Relaxed structures from a DFT study of Al(N(CH3)2) adsorbed on Al-terminated θ-CuAl2(001) precovered with 13.7 O per nm²

They can include metastable forms and reference structures, such as a clean host or a free molecule. Learned potentials proposed many of the starting structures, and made any amorphous part.

A slab (Al64Cu24O20), relaxed in rev-vdW-DF2 with the first 48 atoms held:
108
Lattice="12.0884 0 0 0 12.0884 0 0 0 22.5" pbc="T T F"
Al 3.979 0.957 6
Al 10.023 0.957 6
Al 0.957 2.065 6
Al 7.001 2.065 6
Al 5.088 3.979 6
Al 11.132 3.979 6
Al 2.065 5.088 6
Al 8.11 5.088 6
Al 3.979 7.001 6
Al 10.023 7.001 6
Al 0.957 8.11 6
Al 7.001 8.11 6
Al 5.088 10.023 6
Al 11.132 10.023 6
Al 2.065 11.132 6
Al 8.11 11.132 6
Cu 0 0 7.218
Cu 6.044 0 7.218
Cu 3.022 3.022 7.218
Cu 9.066 3.022 7.218
Cu 0 6.044 7.218
Cu 6.044 6.044 7.218
Cu 3.022 9.066 7.218
Cu 9.066 9.066 7.218
Al 2.065 0.957 8.435
Al 8.11 0.957 8.435
Al 5.088 2.065 8.435
Al 11.132 2.065 8.435
Al 0.957 3.979 8.435
Al 7.001 3.979 8.435
Al 3.979 5.088 8.435
Al 10.023 5.088 8.435
Al 2.065 7.001 8.435
Al 8.11 7.001 8.435
Al 5.088 8.11 8.435
Al 11.132 8.11 8.435
Al 0.957 10.023 8.435
Al 7.001 10.023 8.435
Al 3.979 11.132 8.435
Al 10.023 11.132 8.435
Cu 0 0 9.653
Cu 6.044 0 9.653
Cu 3.022 3.022 9.653
Cu 9.066 3.022 9.653
Cu 0 6.044 9.653
Cu 6.044 6.044 9.653
Cu 3.022 9.066 9.653
Cu 9.066 9.066 9.653
Al 3.94 0.937 10.807
Al 11.171 3.961 10.809
Al 3.939 6.981 10.807
Al 11.171 10.005 10.81
Al 10.139 1.003 10.861
Al 6.966 2.119 10.883
Al 4.974 4.023 10.859
Al 8.145 5.144 10.882
Al 10.138 7.048 10.861
Al 6.966 8.164 10.883
Al 4.974 10.067 10.859
Al 8.146 11.189 10.882
Al 1.03 1.94 10.986
Al 1.992 4.961 10.985
Al 1.03 7.984 10.985
Al 1.993 11.006 10.985
Cu 6.203 0.003 12.07
Cu 3.031 2.949 12.093
Cu 8.906 3.029 12.07
Cu 6.204 6.048 12.07
Cu 12.082 5.973 12.096
Cu 3.03 8.994 12.094
Cu 8.906 9.074 12.07
Cu 12.083 12.017 12.097
O 4.994 0.188 13.641
Al 11.109 1.711 13.647
O 10.11 3.211 13.644
Al 3.995 4.733 13.646
O 4.994 6.233 13.64
Al 11.109 7.756 13.647
O 10.111 9.256 13.644
Al 3.995 10.777 13.647
Al 7.966 0.464 13.9
Al 7.139 3.487 13.901
Al 7.966 6.508 13.9
Al 7.139 9.531 13.901
Al 2.145 1.249 14.149
O 9.757 0.572 14.182
O 5.348 3.595 14.182
Al 0.867 4.274 14.159
O 9.757 6.616 14.182
Al 2.146 7.295 14.15
O 5.347 9.639 14.183
Al 0.866 10.319 14.157
O 0.664 2.363 14.312
O 2.352 5.381 14.313
O 0.664 8.407 14.312
O 2.351 11.426 14.313
Al 5.048 1.79 14.454
Al 10.055 4.812 14.46
Al 5.048 7.834 14.456
Al 10.055 10.856 14.46
O 6.963 1.78 14.625
O 8.14 4.802 14.629
O 6.964 7.824 14.626
O 8.14 10.846 14.629
O 3.448 1.857 15.121
O 11.653 4.878 15.133
O 3.449 7.899 15.125
O 11.653 10.921 15.133

A slab (Al64Cu24O20), relaxed in rev-vdW-DF2 with the first 48 atoms held:
108
Lattice="12.0884 0 0 0 12.0884 0 0 0 22.5" pbc="T T F"
Al 3.979 0.957 6
Al 10.023 0.957 6
Al 0.957 2.065 6
Al 7.001 2.065 6
Al 5.088 3.979 6
Al 11.132 3.979 6
Al 2.065 5.088 6
Al 8.11 5.088 6
Al 3.979 7.001 6
Al 10.023 7.001 6
Al 0.957 8.11 6
Al 7.001 8.11 6
Al 5.088 10.023 6
Al 11.132 10.023 6
Al 2.065 11.132 6
Al 8.11 11.132 6
Cu 0 0 7.218
Cu 6.044 0 7.218
Cu 3.022 3.022 7.218
Cu 9.066 3.022 7.218
Cu 0 6.044 7.218
Cu 6.044 6.044 7.218
Cu 3.022 9.066 7.218
Cu 9.066 9.066 7.218
Al 2.065 0.957 8.435
Al 8.11 0.957 8.435
Al 5.088 2.065 8.435
Al 11.132 2.065 8.435
Al 0.957 3.979 8.435
Al 7.001 3.979 8.435
Al 3.979 5.088 8.435
Al 10.023 5.088 8.435
Al 2.065 7.001 8.435
Al 8.11 7.001 8.435
Al 5.088 8.11 8.435
Al 11.132 8.11 8.435
Al 0.957 10.023 8.435
Al 7.001 10.023 8.435
Al 3.979 11.132 8.435
Al 10.023 11.132 8.435
Cu 0 0 9.653
Cu 6.044 0 9.653
Cu 3.022 3.022 9.653
Cu 9.066 3.022 9.653
Cu 0 6.044 9.653
Cu 6.044 6.044 9.653
Cu 3.022 9.066 9.653
Cu 9.066 9.066 9.653
Al 3.94 0.985 10.741
Al 11.171 3.896 10.706
Al 6.947 8.237 10.719
Al 5.083 4.061 10.845
Al 3.923 7.066 10.835
Al 2.041 11.083 10.835
Al 10.039 0.919 10.92
Al 7.027 2.115 10.859
Al 8.033 4.939 10.942
Al 2.057 5.058 10.856
Al 9.952 6.942 10.871
Al 0.937 8.139 10.88
Al 11.016 10.046 10.925
Al 4.951 10.11 10.896
Al 1.074 2.066 10.98
Al 8.07 11.018 10.954
Cu 6.055 0.134 11.984
Cu 12.028 5.972 11.994
Cu 6.159 6.257 11.967
Cu 0.122 0.2 12.137
Cu 9.081 2.913 12.082
Cu 3.127 3.23 12.103
Cu 8.925 8.868 12.123
Cu 2.958 9.06 12.127
Al 4.374 5.103 13.562
O 11.902 10.925 13.644
Al 4.302 10.986 13.591
Al 2.142 1.286 13.716
Al 11.321 2.086 13.731
Al 7.431 3.946 13.726
Al 1.485 4.346 13.709
O 5.398 6.558 13.725
Al 1.435 10.178 13.667
O 5.387 0.316 13.834
Al 8.493 0.989 13.832
O 10.22 3.466 13.888
O 0.044 5.365 13.893
Al 7.445 9.825 13.879
Al 8.507 7.233 14.039
Al 5.383 2.081 14.08
O 3.594 2.248 14.053
O 5.635 3.919 14.128
Al 10.35 5.223 14.061
O 5.62 9.821 14.079
O 8.447 5.396 14.2
O 2.736 5.642 14.242
O 2.597 11.586 14.173
O 0.907 2.611 14.3
Al 2.565 7.54 14.273
O 8.436 11.291 14.287
O 7.279 2.178 14.433
O 10.236 0.863 14.543
Al 10.321 11.126 14.52
Al 5.424 8.092 14.63
O 0.971 8.496 14.598
O 10.24 6.991 14.692
Al 11.297 8.392 14.836
O 7.272 8.21 14.89
O 3.834 8.08 15.329
O 10.471 9.717 15.52

A slab (Al64Cu24O20), relaxed in rev-vdW-DF2 with the first 48 atoms held:
108
Lattice="12.0884 0 0 0 12.0884 0 0 0 22.5" pbc="T T F"
Al 3.979 0.957 6
Al 10.023 0.957 6
Al 0.957 2.065 6
Al 7.001 2.065 6
Al 5.088 3.979 6
Al 11.132 3.979 6
Al 2.065 5.088 6
Al 8.11 5.088 6
Al 3.979 7.001 6
Al 10.023 7.001 6
Al 0.957 8.11 6
Al 7.001 8.11 6
Al 5.088 10.023 6
Al 11.132 10.023 6
Al 2.065 11.132 6
Al 8.11 11.132 6
Cu 0 0 7.218
Cu 6.044 0 7.218
Cu 3.022 3.022 7.218
Cu 9.066 3.022 7.218
Cu 0 6.044 7.218
Cu 6.044 6.044 7.218
Cu 3.022 9.066 7.218
Cu 9.066 9.066 7.218
Al 2.065 0.957 8.435
Al 8.11 0.957 8.435
Al 5.088 2.065 8.435
Al 11.132 2.065 8.435
Al 0.957 3.979 8.435
Al 7.001 3.979 8.435
Al 3.979 5.088 8.435
Al 10.023 5.088 8.435
Al 2.065 7.001 8.435
Al 8.11 7.001 8.435
Al 5.088 8.11 8.435
Al 11.132 8.11 8.435
Al 0.957 10.023 8.435
Al 7.001 10.023 8.435
Al 3.979 11.132 8.435
Al 10.023 11.132 8.435
Cu 0 0 9.653
Cu 6.044 0 9.653
Cu 3.022 3.022 9.653
Cu 9.066 3.022 9.653
Cu 0 6.044 9.653
Cu 6.044 6.044 9.653
Cu 3.022 9.066 9.653
Cu 9.066 9.066 9.653
Al 3.962 0.945 10.698
Al 8.329 5.235 10.652
Al 11.186 10.005 10.718
Al 5.148 3.932 10.808
Al 11.214 4.014 10.83
Al 2.024 11.141 10.841
Al 10.079 1.042 10.854
Al 1.013 2.014 10.897
Al 7.085 1.99 10.903
Al 2.137 5.134 10.868
Al 10.224 7.147 10.922
Al 1.041 8.005 10.949
Al 7.046 8.053 10.948
Al 5.006 9.991 10.879
Al 8.113 11.182 10.876
Al 4.145 7.087 11.258
Cu 6.041 0.022 12.021
Cu 3.124 3.066 12.009
Cu 8.966 3.225 11.996
Cu 8.972 9.146 12.047
Cu 12.067 0.122 12.085
Cu 6.516 5.723 12.098
Cu 0.038 6.002 12.13
Cu 2.837 9.203 12.113
O 4.622 6.591 13.099
Al 10.857 2.002 13.523
Al 3.81 4.966 13.5
Al 3.925 11.002 13.585
O 5.001 0.335 13.742
Al 7.838 0.765 13.705
Al 1.704 1.241 13.68
O 9.817 3.432 13.749
Al 10.977 7.817 13.678
Al 6.984 9.688 13.732
Al 1.103 10.178 13.736
O 9.896 9.253 13.834
O 3.137 2.263 13.906
O 11.712 11.176 13.871
Al 4.926 2.102 13.981
Al 6.901 3.99 13.985
Al 7.854 6.619 13.983
Al 9.912 11.024 13.971
O 9.644 0.763 14.11
O 5.193 9.798 14.127
O 0.423 2.519 14.175
Al 0.606 4.445 14.158
O 9.649 6.681 14.214
Al 1.983 7.327 14.158
O 2.275 11.602 14.23
O 6.822 2.173 14.285
O 5.088 3.955 14.328
O 2.2 5.428 14.295
Al 4.877 8.012 14.297
O 7.982 11.084 14.312
O 0.526 8.451 14.368
O 6.762 7.96 14.505
Al 9.868 4.939 14.701
O 8.003 5.012 14.97
O 3.354 7.855 15.098
O 11.49 4.932 15.315

A slab (Al64Cu24O20), relaxed in rev-vdW-DF2 with the first 48 atoms held:
108
Lattice="12.0884 0 0 0 12.0884 0 0 0 22.5" pbc="T T F"
Al 3.979 0.957 6
Al 10.023 0.957 6
Al 0.957 2.065 6
Al 7.001 2.065 6
Al 5.088 3.979 6
Al 11.132 3.979 6
Al 2.065 5.088 6
Al 8.11 5.088 6
Al 3.979 7.001 6
Al 10.023 7.001 6
Al 0.957 8.11 6
Al 7.001 8.11 6
Al 5.088 10.023 6
Al 11.132 10.023 6
Al 2.065 11.132 6
Al 8.11 11.132 6
Cu 0 0 7.218
Cu 6.044 0 7.218
Cu 3.022 3.022 7.218
Cu 9.066 3.022 7.218
Cu 0 6.044 7.218
Cu 6.044 6.044 7.218
Cu 3.022 9.066 7.218
Cu 9.066 9.066 7.218
Al 2.065 0.957 8.435
Al 8.11 0.957 8.435
Al 5.088 2.065 8.435
Al 11.132 2.065 8.435
Al 0.957 3.979 8.435
Al 7.001 3.979 8.435
Al 3.979 5.088 8.435
Al 10.023 5.088 8.435
Al 2.065 7.001 8.435
Al 8.11 7.001 8.435
Al 5.088 8.11 8.435
Al 11.132 8.11 8.435
Al 0.957 10.023 8.435
Al 7.001 10.023 8.435
Al 3.979 11.132 8.435
Al 10.023 11.132 8.435
Cu 0 0 9.653
Cu 6.044 0 9.653
Cu 3.022 3.022 9.653
Cu 9.066 3.022 9.653
Cu 0 6.044 9.653
Cu 6.044 6.044 9.653
Cu 3.022 9.066 9.653
Cu 9.066 9.066 9.653
Al 9.91 0.871 10.748
Al 3.905 6.985 10.697
Al 5.185 3.98 10.846
Al 1.998 5.045 10.837
Al 9.977 6.922 10.795
Al 5.145 9.981 10.846
Al 11.125 10.067 10.841
Al 3.993 0.947 10.903
Al 1.069 2.05 10.853
Al 11.132 3.952 10.852
Al 7.179 8.041 10.945
Al 0.976 8.056 10.899
Al 1.966 11.094 10.881
Al 7.081 1.957 10.956
Al 8.019 4.942 10.961
Al 7.99 10.969 10.991
Cu 12.023 0.251 12.012
Cu 9.148 2.903 12.026
Cu 3.248 3.206 12.04
Cu 5.895 6.121 12.049
Cu 2.992 9.178 12.034
Cu 5.976 0.021 12.077
Cu 0.007 6.068 12.066
Cu 9.319 8.99 12.11
Al 1.697 7.497 13.643
Al 1.112 10.574 13.605
Al 8.022 1.181 13.705
Al 1.449 1.53 13.654
O 2.461 3.038 13.809
O 5.089 6.723 13.803
Al 8.268 7.628 13.818
Al 6.817 10.455 13.764
O 11.694 11.563 13.814
Al 8.099 4.038 13.893
Al 1.127 4.313 13.922
O 3.143 8.517 13.939
Al 4.04 5.323 13.978
O 11.789 5.452 14
O 8.256 5.822 13.988
Al 4.946 8.493 14.039
Al 4.166 11.874 13.999
Al 10.499 2.684 14.092
O 2.296 11.963 14.117
O 2.293 5.782 14.203
O 6.843 8.671 14.23
O 0.522 8.867 14.205
O 0.155 2.72 14.332
O 8.133 11.527 14.299
Al 10.785 8.883 14.403
O 5.051 10.328 14.389
O 7.111 2.624 14.511
Al 10.108 5.685 14.522
O 9.698 1.219 14.643
Al 10.015 11.547 14.61
Al 5.353 2.61 14.78
O 9.908 7.403 14.871
O 4.684 1.085 15.016
O 9.653 4.018 14.97
O 4.812 4.192 15.007
O 10.253 10.104 15.494

A slab (Al65C2Cu24H6NO20), relaxed in rev-vdW-DF2 with the first 48 atoms held:
118
Lattice="12.0884 0 0 0 12.0884 0 0 0 27.5" pbc="T T F"
Al 3.979 0.957 6
Al 10.023 0.957 6
Al 0.957 2.065 6
Al 7.001 2.065 6
Al 5.088 3.979 6
Al 11.132 3.979 6
Al 2.065 5.088 6
Al 8.11 5.088 6
Al 3.979 7.001 6
Al 10.023 7.001 6
Al 0.957 8.11 6
Al 7.001 8.11 6
Al 5.088 10.023 6
Al 11.132 10.023 6
Al 2.065 11.132 6
Al 8.11 11.132 6
Cu 0 0 7.218
Cu 6.044 0 7.218
Cu 3.022 3.022 7.218
Cu 9.066 3.022 7.218
Cu 0 6.044 7.218
Cu 6.044 6.044 7.218
Cu 3.022 9.066 7.218
Cu 9.066 9.066 7.218
Al 2.065 0.957 8.435
Al 8.11 0.957 8.435
Al 5.088 2.065 8.435
Al 11.132 2.065 8.435
Al 0.957 3.979 8.435
Al 7.001 3.979 8.435
Al 3.979 5.088 8.435
Al 10.023 5.088 8.435
Al 2.065 7.001 8.435
Al 8.11 7.001 8.435
Al 5.088 8.11 8.435
Al 11.132 8.11 8.435
Al 0.957 10.023 8.435
Al 7.001 10.023 8.435
Al 3.979 11.132 8.435
Al 10.023 11.132 8.435
Cu 0 0 9.653
Cu 6.044 0 9.653
Cu 3.022 3.022 9.653
Cu 9.066 3.022 9.653
Cu 0 6.044 9.653
Cu 6.044 6.044 9.653
Cu 3.022 9.066 9.653
Cu 9.066 9.066 9.653
Al 7.023 2.021 10.807
Al 0.966 2.136 10.763
Al 2.04 5.069 10.802
Al 9.974 7.008 10.834
Al 7.033 8.038 10.821
Al 1.044 8.148 10.809
Al 2.082 11.137 10.799
Al 8.091 11.109 10.843
Al 10.04 1.022 10.925
Al 5.081 4.007 10.94
Al 8.039 5.037 10.868
Al 5.107 10.032 10.882
Al 4.035 1.042 10.997
Al 11 4.075 11.042
Al 4.016 7.046 10.968
Al 11.098 10.074 11.019
Cu 0.035 0.112 12.043
Cu 3.032 3.122 12.038
Cu 6.062 6.024 12.009
Cu 12.013 6.212 12.02
Cu 6.083 12.078 11.994
Cu 3.087 9.148 12.078
Cu 9.159 9.079 12.118
Cu 9.086 3.059 12.18
Al 1.552 1.997 13.537
Al 1.769 10.757 13.531
Al 1.63 4.741 13.662
Al 7.17 7.457 13.679
Al 7.131 10.65 13.719
Al 6.919 1.477 13.769
O 7.741 3.04 13.804
Al 7.023 4.657 13.836
O 0.893 6.344 13.751
Al 1.767 7.881 13.782
O 7.911 9.068 13.753
O 0.986 0.324 14.046
O 0.508 3.375 14.043
Al 4.694 11.927 14.004
Al 10.815 3.28 14.247
Al 4.486 8.823 14.151
Al 11.034 9.304 14.208
O 0.777 9.357 14.243
Al 4.117 3.133 14.445
O 8.085 6.084 14.436
O 7.951 0.076 14.464
O 5.51 10.33 14.531
Al 9.726 0.197 14.638
O 5.263 1.552 14.566
Al 4.407 6.048 14.554
O 5.638 7.476 14.606
O 3.102 4.782 14.656
Al 9.832 6.226 14.704
O 3.126 11.358 14.689
O 10.384 1.727 14.847
O 5.477 4.497 14.759
O 3.246 7.561 14.764
O 10.485 7.777 14.774
O 10.439 10.777 14.839
O 2.698 2.061 15.035
O 10.428 4.712 15.097
Al 2.128 0.481 15.589
H 1.897 10.129 17.088
N 1.612 0.131 17.244
H 1.182 2.151 17.69
C 1.452 10.873 17.768
H 0.384 10.606 17.901
C 1.049 1.147 18.119
H 12.053 0.993 18.284
H 1.947 10.765 18.752
H 1.54 1.136 19.112

A slab (Al65C2Cu24H6NO20), relaxed in rev-vdW-DF2 with the first 48 atoms held:
118
Lattice="12.0884 0 0 0 12.0884 0 0 0 27.5" pbc="T T F"
Al 3.979 0.957 6
Al 10.023 0.957 6
Al 0.957 2.065 6
Al 7.001 2.065 6
Al 5.088 3.979 6
Al 11.132 3.979 6
Al 2.065 5.088 6
Al 8.11 5.088 6
Al 3.979 7.001 6
Al 10.023 7.001 6
Al 0.957 8.11 6
Al 7.001 8.11 6
Al 5.088 10.023 6
Al 11.132 10.023 6
Al 2.065 11.132 6
Al 8.11 11.132 6
Cu 0 0 7.218
Cu 6.044 0 7.218
Cu 3.022 3.022 7.218
Cu 9.066 3.022 7.218
Cu 0 6.044 7.218
Cu 6.044 6.044 7.218
Cu 3.022 9.066 7.218
Cu 9.066 9.066 7.218
Al 2.065 0.957 8.435
Al 8.11 0.957 8.435
Al 5.088 2.065 8.435
Al 11.132 2.065 8.435
Al 0.957 3.979 8.435
Al 7.001 3.979 8.435
Al 3.979 5.088 8.435
Al 10.023 5.088 8.435
Al 2.065 7.001 8.435
Al 8.11 7.001 8.435
Al 5.088 8.11 8.435
Al 11.132 8.11 8.435
Al 0.957 10.023 8.435
Al 7.001 10.023 8.435
Al 3.979 11.132 8.435
Al 10.023 11.132 8.435
Cu 0 0 9.653
Cu 6.044 0 9.653
Cu 3.022 3.022 9.653
Cu 9.066 3.022 9.653
Cu 0 6.044 9.653
Cu 6.044 6.044 9.653
Cu 3.022 9.066 9.653
Cu 9.066 9.066 9.653
Al 5.114 3.968 10.735
Al 8.103 11.265 10.75
Al 7.041 2.028 10.802
Al 0.994 2.123 10.829
Al 2.133 5.063 10.753
Al 8.243 5.253 10.773
Al 4.059 6.996 10.837
Al 0.948 8.207 10.78
Al 5.037 10.079 10.832
Al 3.891 0.981 10.87
Al 10.108 1.054 10.875
Al 6.979 8.031 10.906
Al 11.071 10.18 10.88
Al 11.084 4.095 10.953
Al 1.965 11.097 10.982
Al 10.18 7.292 11.416
Cu 5.939 0.172 12.033
Cu 3.046 3.106 12.045
Cu 0.246 6.068 11.992
Cu 3.121 9.098 12.031
Cu 8.776 9.345 11.971
Cu 0.052 0.233 12.055
Cu 9.131 3.054 12.051
Cu 6.069 5.884 12.16
O 10.17 7.763 13.207
Al 4.778 4.121 13.479
Al 7.036 1.875 13.611
Al 8.115 5.028 13.584
Al 1.208 8.007 13.649
Al 7.863 10.989 13.636
Al 10.083 0.669 13.732
Al 3.964 1.308 13.698
Al 1.972 4.829 13.705
Al 4.289 7.098 13.715
O 6.139 11.096 13.714
O 8.024 3.299 13.83
Al 11.042 3.697 13.797
Al 7.178 8.036 13.819
Al 4.671 10.116 13.772
O 0.921 6.286 13.887
O 2.933 8.287 13.967
Al 0.135 11.024 14.01
O 8.299 0.59 14.115
O 5.378 2.44 14.201
O 0.737 3.612 14.242
O 9.977 5.022 14.344
O 3.657 5.416 14.284
O 5.467 8.441 14.281
O 0.15 9.275 14.258
O 8.322 9.398 14.33
Al 0.831 1.744 14.353
O 10.418 11.049 14.394
O 3.733 11.567 14.391
O 11.022 1.988 14.496
O 7.994 6.587 14.517
Al 10.293 9.196 14.544
Al 9.815 6.733 14.727
O 2.613 1.698 14.855
O 0.844 0.014 15.218
Al 2.579 0.031 15.658
O 10.289 7.974 15.794
H 5.048 11.35 16.91
N 2.986 11.593 17.306
C 4.332 11.268 17.743
H 1.003 11.726 18.021
H 4.393 10.234 18.139
C 2.016 11.498 18.385
H 4.679 11.945 18.549
H 1.994 10.479 18.818
H 2.249 0.111 19.211

A slab (Al64Cu24O20), relaxed in rev-vdW-DF2 with the first 48 atoms held:
108
Lattice="12.0884 0 0 0 12.0884 0 0 0 27.5" pbc="T T F"
Al 3.979 0.957 6
Al 10.023 0.957 6
Al 0.957 2.065 6
Al 7.001 2.065 6
Al 5.088 3.979 6
Al 11.132 3.979 6
Al 2.065 5.088 6
Al 8.11 5.088 6
Al 3.979 7.001 6
Al 10.023 7.001 6
Al 0.957 8.11 6
Al 7.001 8.11 6
Al 5.088 10.023 6
Al 11.132 10.023 6
Al 2.065 11.132 6
Al 8.11 11.132 6
Cu 0 0 7.218
Cu 6.044 0 7.218
Cu 3.022 3.022 7.218
Cu 9.066 3.022 7.218
Cu 0 6.044 7.218
Cu 6.044 6.044 7.218
Cu 3.022 9.066 7.218
Cu 9.066 9.066 7.218
Al 2.065 0.957 8.435
Al 8.11 0.957 8.435
Al 5.088 2.065 8.435
Al 11.132 2.065 8.435
Al 0.957 3.979 8.435
Al 7.001 3.979 8.435
Al 3.979 5.088 8.435
Al 10.023 5.088 8.435
Al 2.065 7.001 8.435
Al 8.11 7.001 8.435
Al 5.088 8.11 8.435
Al 11.132 8.11 8.435
Al 0.957 10.023 8.435
Al 7.001 10.023 8.435
Al 3.979 11.132 8.435
Al 10.023 11.132 8.435
Cu 0 0 9.653
Cu 6.044 0 9.653
Cu 3.022 3.022 9.653
Cu 9.066 3.022 9.653
Cu 0 6.044 9.653
Cu 6.044 6.044 9.653
Cu 3.022 9.066 9.653
Cu 9.066 9.066 9.653
Al 1.038 2.066 10.83
Al 6.998 2.058 10.798
Al 2.073 5.067 10.796
Al 1.039 8.11 10.829
Al 6.998 8.102 10.797
Al 2.073 11.11 10.797
Al 10.015 0.98 10.893
Al 8.04 5.071 10.852
Al 10.014 7.023 10.89
Al 8.039 11.115 10.854
Al 4.011 1.038 10.995
Al 11.104 3.994 10.95
Al 5.049 4.059 11.009
Al 4.01 7.081 10.994
Al 11.105 10.037 10.952
Al 5.049 10.103 11.007
Cu 6.066 0.081 12.027
Cu 12.05 0.059 12.042
Cu 6.068 6.125 12.026
Cu 12.049 6.103 12.042
Cu 3.008 3.098 12.058
Cu 9.138 3.071 12.118
Cu 3.009 9.141 12.058
Cu 9.138 9.116 12.118
O 1.002 0.137 13.739
O 7.894 3.15 13.735
Al 1.795 4.592 13.728
O 1.003 6.181 13.737
O 7.895 9.194 13.736
Al 1.794 10.637 13.728
Al 7.104 1.558 13.754
Al 1.774 1.734 13.769
Al 7.124 4.751 13.788
Al 7.105 7.602 13.752
Al 1.775 7.778 13.772
Al 7.124 10.795 13.789
O 0.762 3.181 14.26
Al 11.054 3.213 14.269
O 0.763 9.225 14.256
Al 11.054 9.257 14.253
O 8.099 0.15 14.411
O 8.099 6.195 14.412
Al 4.476 0.146 14.542
Al 4.381 3.167 14.458
Al 4.475 6.189 14.546
Al 4.381 9.21 14.459
Al 9.858 0.178 14.583
Al 9.857 6.223 14.589
O 5.605 1.707 14.702
O 5.619 4.625 14.742
O 3.258 4.745 14.726
O 5.605 7.749 14.7
O 5.62 10.668 14.741
O 3.259 10.789 14.724
O 3.244 1.591 14.768
O 10.505 1.704 14.825
O 3.244 7.635 14.773
O 10.51 7.748 14.818
O 10.502 4.702 14.868
O 10.504 10.746 14.858
